Relaxed structures from a DFT study of gaseous (SiMeCl2)2; name: 1,1,2,2-tetrachloro-1,2-dimethyldisilane

They can include metastable forms and fragments. An ion may have rearranged or come apart. Learned potentials proposed many of the starting structures.

The neutral form of the molecule with SMILES C[Si](Cl)(Cl)[Si](C)(Cl)Cl (2 C, 4 Cl, 6 H and 2 Si atoms, singlet), relaxed in ωB97X-D3(BJ):
14
pbc="F F F"
C 2.456 -0.551 0.46
Si 1.026 0.076 -0.526
Cl 1.31 2.058 -0.991
Cl 0.871 -0.975 -2.285
Si -1.026 -0.076 0.526
C -2.456 0.551 -0.46
Cl -0.871 0.975 2.285
Cl -1.31 -2.058 0.991
H 2.541 0.018 1.399
H 2.306 -1.614 0.702
H 3.392 -0.443 -0.108
H -2.306 1.614 -0.702
H -2.541 -0.018 -1.399
H -3.392 0.443 0.108

The cation of the molecule with SMILES C[Si](Cl)(Cl)[Si](C)(Cl)Cl (2 C, 4 Cl, 6 H and 2 Si atoms, charge +1, doublet), relaxed in ωB97X-D3(BJ):
14
pbc="F F F"
C 2.412 -0.561 0.489
Si 1.125 0.108 -0.627
Cl 1.117 2.083 -0.943
Cl 0.673 -0.956 -2.259
Si -1.125 -0.107 0.628
C -2.413 0.559 -0.49
Cl -0.673 0.964 2.256
Cl -1.114 -2.08 0.95
H 2.456 0.022 1.42
H 2.216 -1.62 0.712
H 3.382 -0.479 -0.032
H -2.218 1.618 -0.715
H -2.455 -0.027 -1.42
H -3.383 0.476 0.031

The anion of the molecule with SMILES C[Si](Cl)(Cl)[Si](C)(Cl)Cl (2 C, 4 Cl, 6 H and 2 Si atoms, charge -1, doublet), relaxed in ωB97X-D3(BJ):
14
pbc="F F F"
C 2.456 0.281 -0.421
Si 0.762 -0.446 -0.772
Cl 0.121 0.464 -2.576
Cl 1.347 -2.422 -1.529
Si -0.763 0.45 0.774
C -2.455 -0.28 0.419
Cl -1.356 2.42 1.543
Cl -0.118 -0.467 2.574
H 2.392 1.373 -0.307
H 2.849 -0.148 0.515
H 3.153 0.038 -1.238
H -2.847 0.151 -0.517
H -2.388 -1.372 0.302
H -3.153 -0.04 1.235

The neutral form of the molecule with SMILES C[Si](Cl)(Cl)[Si](Cl)Cl (1 C, 4 Cl, 3 H and 2 Si atoms, doublet), relaxed in ωB97X-D3(BJ):
10
pbc="F F F"
C -1.065 0.33 0.894
Si -0.293 -0.672 -0.455
Cl -0.152 -2.632 0.114
Cl -1.415 -0.541 -2.16
Si 1.861 0.018 -1.014
Cl 1.737 1.991 -1.576
Cl 2.989 -0.091 0.7
H -1.135 1.376 0.587
H -2.068 -0.045 1.11
H -0.458 0.265 1.799

The cation of the molecule with SMILES C[Si](Cl)(Cl)[Si](Cl)Cl (1 C, 4 Cl, 3 H and 2 Si atoms, charge +1, singlet), relaxed in ωB97X-D3(BJ):
10
pbc="F F F"
C -1.665 -0.231 -0.076
Si -0.123 0.626 0.408
Cl 0.322 2.269 -0.688
Cl 0.147 0.919 2.373
Si 1.824 -0.531 -0.262
Cl 3.54 -0.259 0.661
Cl 1.927 -1.615 -1.904
H -1.789 -1.157 0.488
H -1.67 -0.447 -1.147
H -2.512 0.426 0.147

The anion of the molecule with SMILES C[Si](Cl)(Cl)[Si](Cl)Cl (1 C, 4 Cl, 3 H and 2 Si atoms, charge -1, singlet), relaxed in ωB97X-D3(BJ):
10
pbc="F F F"
C -0.731 0.391 1.026
Si -0.236 -0.674 -0.423
Cl -0.129 -2.626 0.357
Cl -1.943 -0.732 -1.655
Si 1.695 -0.143 -1.662
Cl 0.99 1.939 -1.798
Cl 2.814 0.023 0.227
H -0.894 1.414 0.678
H -1.644 0.012 1.491
H 0.079 0.396 1.758

The neutral form of the molecule with SMILES C[Si](Cl)[Si](C)(Cl)Cl (2 C, 3 Cl, 6 H and 2 Si atoms, doublet), relaxed in ωB97X-D3(BJ):
13
pbc="F F F"
C 2.379 -0.066 -1.076
Si 0.87 0.872 -0.507
Cl 1.358 2.003 1.156
Si -0.861 -0.517 0.153
C -2.339 0.352 0.84
Cl -1.397 -1.612 -1.504
Cl -0.14 -1.835 1.561
H 2.751 -0.698 -0.254
H 3.183 0.618 -1.385
H 2.116 -0.714 -1.927
H -2.044 0.953 1.714
H -2.773 1.021 0.08
H -3.103 -0.377 1.15

The cation of the molecule with SMILES C[Si](Cl)[Si](C)(Cl)Cl (2 C, 3 Cl, 6 H and 2 Si atoms, charge +1, singlet), relaxed in ωB97X-D3(BJ):
13
pbc="F F F"
C 2.267 -0.22 -1.358
Si 1.009 0.459 -0.221
Cl 1.414 2.217 0.634
Si -1.058 -0.381 0.111
C -2.362 0.373 1.145
Cl -1.584 -1.947 -1.011
Cl 0.641 -1.031 1.433
H 1.984 -1.229 -1.693
H 3.246 -0.258 -0.854
H 2.353 0.441 -2.236
H -1.942 1.163 1.785
H -3.134 0.81 0.491
H -2.835 -0.398 1.773

The anion of the molecule with SMILES C[Si](Cl)[Si](C)(Cl)Cl (2 C, 3 Cl, 6 H and 2 Si atoms, charge -1, singlet), relaxed in ωB97X-D3(BJ):
13
pbc="F F F"
C 2.295 -0.081 -0.982
Si 0.801 1.132 -0.901
Cl 1.174 1.963 1.133
Si -0.731 -0.39 -0.001
C -2.226 0.328 0.863
Cl -1.558 -1.614 -1.523
Cl 0.009 -1.811 1.376
H 2.464 -0.638 -0.046
H 3.216 0.472 -1.232
H 2.114 -0.81 -1.793
H -1.887 0.913 1.732
H -2.76 1.001 0.174
H -2.912 -0.465 1.2

The neutral form of the molecule with SMILES [CH2][Si](Cl)(Cl)[Si](C)(Cl)Cl (2 C, 4 Cl, 5 H and 2 Si atoms, doublet), relaxed in ωB97X-D3(BJ):
13
pbc="F F F"
C 2.645 0.132 -0.699
Si 1.185 0.468 0.335
Cl 0.87 2.492 0.467
Cl 1.475 -0.291 2.22
Si -0.793 -0.451 -0.442
C -2.262 -0.098 0.62
Cl -1.101 0.291 -2.331
Cl -0.503 -2.479 -0.585
H 3.257 -0.764 -0.558
H 2.911 0.775 -1.544
H -2.099 -0.501 1.632
H -3.165 -0.562 0.194
H -2.421 0.989 0.692

The cation of the molecule with SMILES [CH2][Si](Cl)(Cl)[Si](C)(Cl)Cl (2 C, 4 Cl, 5 H and 2 Si atoms, charge +1, singlet), relaxed in ωB97X-D3(BJ):
13
pbc="F F F"
C 1.229 0.206 0.264
Si 0.743 1.938 -0.128
Cl 1.579 2.745 -1.738
Cl 0.477 3.197 1.383
Si -0.226 -0.661 -0.493
C -1.352 -1.686 0.511
Cl -1.277 1.317 -0.758
Cl 0.109 -1.288 -2.359
H 1.263 0.048 1.353
H 2.189 -0.082 -0.187
H -0.865 -2.655 0.714
H -2.289 -1.88 -0.032
H -1.58 -1.198 1.471

The anion of the molecule with SMILES [CH2][Si](Cl)(Cl)[Si](C)(Cl)Cl (2 C, 4 Cl, 5 H and 2 Si atoms, charge -1, singlet), relaxed in ωB97X-D3(BJ):
13
pbc="F F F"
C 2.376 0.595 1.318
Si 1.251 -0.385 0.466
Cl 0.258 -2.14 1.31
Cl 2.003 -1.31 -1.274
Si -0.698 0.619 -0.278
C -1.973 -0.515 -1.019
Cl -1.649 1.645 1.269
Cl -0.326 2.062 -1.734
H 3.427 0.316 1.448
H 1.991 1.365 1.998
H -2.836 0.057 -1.392
H -1.518 -1.072 -1.853
H -2.306 -1.238 -0.259
